Rb2AuCuSe2 (C2/m)

This crystal was built from Cs2AuCuSe2 (C2/m; itself a constructed crystal) by replacing Cs by Rb.

r2SCAN: meta-GGA DFT (our DFT code), gave the structure
HSE06: hybrid DFT (VASP), at the r2SCAN geometry
PBEsol: plane-wave DFT (our DFT code), relaxed for itself
SevenNet-0: machine-learned potential, relaxed for itself

Computing times, on virtual CPUs of a shared AMD EPYC server
Method | k-points | One run
r2SCAN (our DFT code) | 5×5×5 | 55 s on 1 CPU
PBEsol (our DFT code) | 5×5×5 | 34 s on 1 CPU
r2SCAN+D3(BJ)-ATM (our DFT code) | 5×5×5 | 37 s on 1 CPU
TASK (GPAW) | 5×5×5 | not given
HSE06 (VASP) | 3×3×3 | not given
DD-r2SCANH (VASP) | 3×3×3 | not given
SevenNet-0 | n/a | under 1 s on 1 CPU
One run is the wall time to compute the 6-atom cell from scratch, at fixed geometry with those k-points, plus any analysis of its bands, orbitals and charges, which differs between methods. One run of DD-r2SCANH (VASP) leaves out the run for its permittivity.

Property | r2SCAN | HSE06 | PBEsol | SevenNet-0
Band gap (eV) | 1.68 | 2.37 | 1.29 | n/a
Formation energy (eV/atom) | −0.853 | n/a | −0.678 | −0.750
Volume per atom (Å³) | 34.34 | n/a | 33.49 | 34.86
Mean static permittivity | 7.3 | n/a | 8.6 | n/a
Bulk modulus (GPa) | n/a | n/a | 17 | 16
Harmonic-mean electron mass (m_e) | 0.374 | n/a | 0.318 | n/a

In r2SCAN the gap is indirect; the valence edge is mainly Se p and Cu d. The hybrid DD-r2SCANH in the program VASP disagrees on the band gap, giving 3.12 eV. Local-orbital LDA in the program SIESTA disagrees on the volume per atom, giving 30.57 Å³.

At 0 K, r2SCAN finds no imaginary vibration at the zone centre.

The crystal is monoclinic (C2/m). Its primitive cell in JSON:
{"lattice_angstrom": [[7.6415, -2.5631, -0.0019], [7.6415, 2.5631, -0.0019], [-0.1018, 0.0, 5.2603]], "species": ["Cu", "Se", "Se", "Rb", "Rb", "Au"], "fractional": [[0.0, 0.0, 0.0], [0.1288, 0.1288, 0.2254], [0.8712, 0.8712, 0.7746], [0.3556, 0.3556, 0.2662], [0.6444, 0.6444, 0.7338], [0.0, 0.0, 0.5]]}